Relaxed structures: 6H SiC(10-10) on I-42d CuAlS2(101)

2 cells of SiC(10-10) on 3 of CuAlS2(101), with [1-210] along [11-1]; the film is strained by +4.4% and −4.3% in the plane and −0.4% along its normal. The learned potential PET-MAD placed the film on the substrate, for up to three pairs of terminations. DFT then relaxed up to 6 Å on each side of the interface, with the rest of the substrate held and the rest of the film rigid, and the same atoms of each slab alone.

The interface (24 Al, 84 C, 24 Cu, 48 S and 84 Si atoms), relaxed in r2SCAN+rVV10:
264
Lattice="-2.6386 5.8518 0 -13.193 -5.8518 0 0 0 51.2" pbc="T T F"
S -14.845 -1.872 6.8
S -9.568 -1.872 6.8
S -4.291 -1.872 6.8
Cu -13.29 -3.168 7.409
Cu -8.013 -3.168 7.409
Cu -5.374 2.683 7.409
Cu -13.519 -0.597 8.038
Cu -8.242 -0.597 8.038
Cu -2.965 -0.597 8.038
S -11.763 -4.327 8.338
S -9.125 1.525 8.338
S -3.848 1.525 8.338
Al -10.469 -2.465 8.742
Al -7.831 3.387 8.742
Al -2.554 3.387 8.742
S -11.804 -0.74 9.456
S -6.527 -0.74 9.456
S -3.888 5.112 9.456
Al -13.202 -4.789 10.037
Al -10.564 1.062 10.037
Al -5.286 1.062 10.037
S -9.246 -3.051 10.595
S -6.608 2.801 10.595
S -1.331 2.801 10.595
Cu -13.194 -1.281 11.198
Cu -7.917 -1.281 11.198
Cu -5.279 4.571 11.198
S -14.547 0.474 11.793
S -9.27 0.474 11.793
S -3.993 0.474 11.793
Cu -10.554 -3.618 12.382
Cu -7.916 2.234 12.382
Cu -2.639 2.234 12.382
S -11.874 -1.842 13.002
S -6.596 -1.842 13.002
S -3.958 4.01 13.002
Al -10.554 -0.097 13.56
Al -5.277 -0.097 13.56
Al -2.639 5.755 13.56
S -11.839 1.663 14.149
S -6.562 1.664 14.149
S -1.285 1.664 14.149
Al -13.193 -2.428 14.737
Al -7.916 -2.428 14.737
Al -5.277 3.424 14.737
S -14.512 -0.683 15.295
S -9.235 -0.683 15.295
S -3.958 -0.683 15.295
Cu -13.193 1.093 15.915
Cu -7.916 1.093 15.915
Cu -2.639 1.093 15.915
S -11.908 -2.999 16.504
S -9.27 2.853 16.504
S -3.993 2.853 16.504
Cu -10.554 -1.238 17.093
Cu -5.277 -1.238 17.093
Cu -2.639 4.614 17.093
S -11.874 0.538 17.712
S -6.596 0.538 17.712
S -1.319 0.538 17.712
Al -13.193 -3.569 18.27
Al -10.554 2.283 18.27
Al -5.277 2.283 18.27
S -14.477 -1.809 18.859
S -9.2 -1.809 18.859
S -6.562 4.043 18.859
Al -2.65 -0.04 19.407
Al -13.094 -0.126 19.534
Al -7.949 -0.006 19.453
S -11.823 -4.224 19.965
S -4.039 1.632 19.989
S -9.297 1.696 20.112
Cu -10.867 -2.233 20.281
Cu -2.806 3.434 20.394
Cu -7.866 3.409 20.724
S -6.551 -0.576 21.125
S -3.936 5.232 21.091
S -11.916 -0.642 21.395
Cu -13.068 -4.809 21.822
Cu -5.319 1.181 21.849
S -1.349 2.74 21.95
Cu -9.784 1.98 22.336
S -6.574 2.926 22.598
Al -5.248 4.68 22.798
Al -13.503 -1.378 22.937
Al -7.474 -0.526 23.147
S -11.506 -5.07 23.42
S -8.602 -2.42 23.36
S -3.93 0.448 23.481
Al -2.343 1.975 23.791
S -8.768 0.998 24.107
S -3.66 3.842 24.193
Al -7.382 2.644 24.81
S -11.391 -1.273 25.095
S -6.034 -1.179 25.171
Si -13.347 -2.186 25.271
Si -11.684 -4.994 25.58
Al -8.309 -1.936 25.568
Si -1.68 1.269 26.047
C -13.121 -3.867 26.193
C -14.517 -0.958 26.224
Si -3.063 4.177 26.222
C -6.458 2.604 26.615
C -5.268 -0.443 26.767
C -1.719 -0.493 26.927
C -8.063 -3.347 26.989
C -9.164 -0.563 27.046
Si -4.84 1.584 27.043
C -3.014 2.403 26.957
Si -9.784 -4.165 27.072
Si -3.47 -1.372 27.106
Si -10.9 -1.176 27.164
Si -9.341 1.263 27.659
C -7.597 2.08 27.832
Si -12.597 -3.618 27.972
C -10.902 -2.885 27.986
Si -8.043 -1.69 28.013
C -6.278 -0.886 27.982
Si -13.9 -0.743 27.977
C -12.188 -0.002 27.964
C -12.469 -5.344 28.794
C -13.809 -2.433 28.813
Si -0.998 -0.227 28.763
Si -2.324 2.67 28.767
Si -5.278 -2.198 28.911
C -3.631 -1.442 28.932
Si -6.629 0.755 28.89
C -4.966 1.482 28.892
C -9.917 1.026 29.627
Si -10.329 -2.661 29.748
Si -11.631 0.275 29.718
Si -3.779 0.259 29.707
C -2.106 1.013 29.66
Si -5.084 3.183 29.707
C -3.419 3.945 29.651
C -8.615 -1.921 29.782
Si -11.912 -5.112 30.594
C -10.208 -4.366 30.605
Si -7.492 -3.189 30.621
Si -13.232 -2.184 30.6
C -11.53 -1.43 30.611
Si -8.831 -0.224 30.614
C -7.159 0.515 30.646
C -5.83 -2.429 30.655
C -13.082 -3.877 31.473
C -14.402 -0.951 31.473
Si -5.972 -0.72 31.485
C -4.29 0.025 31.468
Si -1.573 1.228 31.455
Si -7.292 2.206 31.485
C -5.609 2.951 31.468
Si -2.893 4.154 31.455
Si -3.111 -1.206 32.331
C -1.423 -0.462 32.317
Si -4.43 1.72 32.331
C -2.742 2.463 32.317
Si -9.705 -4.135 32.415
C -8.017 -3.39 32.428
Si -11.024 -1.209 32.415
C -9.336 -0.464 32.428
Si -12.568 -3.649 33.262
C -10.885 -2.904 33.278
Si -8.168 -1.699 33.29
C -6.486 -0.949 33.275
Si -13.887 -0.723 33.262
C -12.204 0.022 33.278
Si -9.488 1.227 33.29
C -7.805 1.977 33.275
C -12.423 -5.34 34.126
C -13.742 -2.414 34.126
Si -5.313 -2.183 34.138
C -3.63 -1.438 34.121
Si -0.914 -0.235 34.108
Si -6.632 0.743 34.138
C -4.949 1.488 34.121
Si -2.233 2.691 34.108
Si -3.77 0.257 34.984
C -2.082 1.001 34.97
Si -5.09 3.183 34.984
C -3.402 3.926 34.97
Si -10.364 -2.672 35.068
C -8.677 -1.927 35.081
Si -11.684 0.254 35.068
C -9.996 0.999 35.081
Si -11.909 -5.111 35.915
C -10.225 -4.367 35.931
Si -7.509 -3.162 35.943
C -5.826 -2.412 35.927
Si -13.228 -2.186 35.915
C -11.545 -1.441 35.931
Si -8.828 -0.236 35.943
C -7.145 0.514 35.927
C -13.082 -3.877 36.779
C -14.402 -0.951 36.779
Si -5.972 -0.72 36.791
C -4.29 0.025 36.774
Si -1.573 1.228 36.761
Si -7.292 2.206 36.791
C -5.609 2.951 36.774
Si -2.893 4.154 36.761
Si -3.111 -1.206 37.637
C -1.423 -0.462 37.623
Si -4.43 1.72 37.637
C -2.742 2.463 37.623
Si -9.705 -4.135 37.721
C -8.017 -3.39 37.734
Si -11.024 -1.209 37.721
C -9.336 -0.464 37.734
Si -12.568 -3.649 38.568
C -10.885 -2.904 38.584
Si -8.168 -1.699 38.596
C -6.486 -0.949 38.58
Si -13.887 -0.723 38.568
C -12.204 0.022 38.584
Si -9.488 1.227 38.596
C -7.805 1.977 38.58
C -12.434 -5.347 39.406
C -13.753 -2.421 39.406
Si -5.303 -2.178 39.445
Si -6.623 0.748 39.445
C -3.614 -1.431 39.459
Si -0.919 -0.238 39.455
C -4.933 1.495 39.459
Si -2.239 2.688 39.455
Si -10.384 -2.682 40.333
Si -11.703 0.244 40.333
Si -3.708 0.284 40.329
Si -5.028 3.209 40.329
C -8.697 -1.936 40.407
C -10.017 0.99 40.407
C -2.012 1.031 40.361
C -3.332 3.957 40.361
C -10.221 -4.367 41.101
C -11.54 -1.441 41.101
Si -11.893 -5.113 41.155
Si -7.581 -3.194 41.24
Si -13.213 -2.187 41.155
Si -8.9 -0.268 41.24
C -5.892 -2.44 41.259
C -7.211 0.486 41.259
Si -6.004 -0.733 42.068
C -4.328 0.009 42.104
Si -7.324 2.193 42.068
C -5.647 2.935 42.104
C -12.835 -3.778 42.21
C -14.154 -0.852 42.21
Si -1.475 1.274 42.331
Si -2.794 4.2 42.331
Si -3.092 -1.196 42.929
C -1.452 -0.473 42.916
Si -4.411 1.73 42.929
C -2.771 2.453 42.916
Si -10.14 -4.331 42.96
Si -11.459 -1.405 42.96
C -11.714 -3.279 43.143
C -13.033 -0.353 43.143
C -8.314 -3.523 43.229
C -9.633 -0.597 43.229
Si -8.233 -1.727 43.722
Si -9.552 1.199 43.722
C -6.582 -0.991 43.939
C -7.901 1.935 43.939
Si -5.027 -2.053 44.435
Si -6.347 0.873 44.435

The strained slab of 6H SiC(10-10) alone (84 C and 84 Si atoms), relaxed in r2SCAN+rVV10:
168
Lattice="-2.6386 5.8518 0 -13.193 -5.8518 0 0 0 32" pbc="T T F"
Si -11.602 -4.984 6.481
Si -12.922 -2.058 6.481
C -13.14 -3.914 7.083
C -14.459 -0.987 7.084
Si -1.622 1.189 7.287
Si -2.941 4.116 7.287
C -1.702 -0.606 7.837
C -3.021 2.321 7.836
C -5.084 -0.351 7.872
C -6.403 2.575 7.872
Si -9.665 -4.131 8.086
C -8.021 -3.405 8.105
Si -3.508 -1.404 8.065
Si -10.986 -1.205 8.086
C -9.341 -0.48 8.105
Si -4.827 1.522 8.065
Si -8.052 -1.661 8.715
Si -9.37 1.265 8.714
C -6.201 -0.847 8.833
C -7.521 2.079 8.834
Si -12.589 -3.671 8.923
C -10.904 -2.927 8.918
Si -13.907 -0.745 8.923
C -12.223 0 8.919
C -12.472 -5.377 9.755
C -13.793 -2.452 9.755
Si -0.974 -0.277 9.766
Si -2.295 2.648 9.767
Si -5.293 -2.197 9.872
C -3.622 -1.454 9.929
Si -6.613 0.729 9.872
C -4.943 1.472 9.928
C -2.094 0.98 10.622
C -3.413 3.906 10.622
Si -10.296 -2.655 10.683
C -8.595 -1.903 10.658
Si -3.779 0.235 10.692
Si -11.614 0.271 10.684
C -9.913 1.024 10.657
Si -5.098 3.16 10.692
Si -11.897 -5.122 11.568
C -10.201 -4.37 11.565
Si -7.503 -3.173 11.574
C -5.83 -2.432 11.623
Si -13.217 -2.196 11.568
C -11.521 -1.444 11.565
Si -8.823 -0.248 11.574
C -7.151 0.494 11.623
C -13.077 -3.891 12.447
C -14.396 -0.965 12.447
C -4.284 0.011 12.442
Si -1.568 1.214 12.429
C -5.604 2.937 12.442
Si -2.888 4.14 12.429
Si -5.967 -0.734 12.459
Si -7.286 2.192 12.459
Si -3.105 -1.22 13.305
C -1.417 -0.476 13.291
Si -4.425 1.706 13.305
C -2.737 2.45 13.291
Si -9.7 -4.149 13.389
C -8.012 -3.404 13.402
Si -11.019 -1.223 13.389
C -9.331 -0.478 13.402
Si -12.563 -3.662 14.236
C -6.481 -0.963 14.248
Si -13.882 -0.737 14.236
C -7.8 1.963 14.248
C -10.88 -2.918 14.252
Si -8.163 -1.713 14.264
C -12.199 0.008 14.252
Si -9.482 1.213 14.264
C -12.417 -5.354 15.1
C -13.737 -2.428 15.1
Si -5.307 -2.197 15.112
C -3.625 -1.452 15.095
Si -0.909 -0.249 15.082
Si -6.627 0.729 15.112
C -4.944 1.474 15.095
Si -2.228 2.677 15.082
C -2.077 0.987 15.944
C -3.396 3.913 15.944
Si -10.359 -2.686 16.042
Si -11.679 0.24 16.042
Si -3.765 0.243 15.958
Si -5.085 3.169 15.958
C -8.672 -1.941 16.055
C -9.991 0.985 16.055
Si -11.903 -5.125 16.889
C -10.22 -4.381 16.905
Si -7.504 -3.175 16.917
C -5.821 -2.426 16.901
Si -13.223 -2.199 16.889
C -11.539 -1.455 16.905
Si -8.823 -0.249 16.917
C -7.14 0.5 16.901
C -4.284 0.011 17.748
Si -1.568 1.214 17.735
C -5.604 2.937 17.748
Si -2.888 4.14 17.735
C -13.077 -3.891 17.753
C -14.396 -0.965 17.753
Si -5.967 -0.734 17.765
Si -7.286 2.192 17.765
Si -3.105 -1.22 18.61
C -1.417 -0.476 18.597
Si -4.425 1.706 18.61
C -2.737 2.45 18.597
Si -9.7 -4.149 18.695
C -8.012 -3.404 18.708
Si -11.019 -1.223 18.695
C -9.331 -0.478 18.708
Si -12.563 -3.662 19.541
Si -13.882 -0.737 19.541
C -10.88 -2.918 19.558
Si -8.163 -1.713 19.57
C -6.481 -0.963 19.554
C -12.199 0.008 19.558
Si -9.482 1.213 19.57
C -7.8 1.963 19.554
C -12.428 -5.361 20.38
C -13.748 -2.435 20.38
Si -5.298 -2.192 20.419
C -3.608 -1.445 20.432
Si -0.914 -0.252 20.429
Si -6.617 0.734 20.419
C -4.928 1.481 20.432
Si -2.233 2.674 20.429
Si -10.379 -2.696 21.306
Si -11.698 0.23 21.306
Si -3.703 0.27 21.303
C -2.007 1.017 21.335
Si -5.023 3.196 21.303
C -3.326 3.943 21.335
C -8.692 -1.95 21.381
C -10.011 0.976 21.381
Si -11.888 -5.127 22.129
C -10.216 -4.381 22.074
Si -13.207 -2.201 22.129
C -11.535 -1.455 22.074
Si -7.575 -3.208 22.214
C -5.887 -2.454 22.233
Si -8.895 -0.282 22.214
C -7.206 0.472 22.233
Si -5.999 -0.747 23.041
Si -7.318 2.179 23.041
C -4.323 -0.005 23.078
C -5.642 2.921 23.078
C -12.83 -3.792 23.184
C -14.149 -0.866 23.184
Si -1.47 1.26 23.305
Si -2.789 4.186 23.305
Si -10.135 -4.345 23.934
Si -11.454 -1.419 23.934
Si -3.086 -1.21 23.903
C -1.447 -0.487 23.89
Si -4.406 1.716 23.903
C -2.766 2.439 23.89
C -11.709 -3.293 24.117
C -13.028 -0.367 24.117
C -8.309 -3.537 24.203
C -9.628 -0.611 24.203
Si -8.227 -1.741 24.696
Si -9.547 1.185 24.696
C -6.577 -1.005 24.913
C -7.896 1.921 24.913
Si -5.022 -2.067 25.409
Si -6.342 0.859 25.409
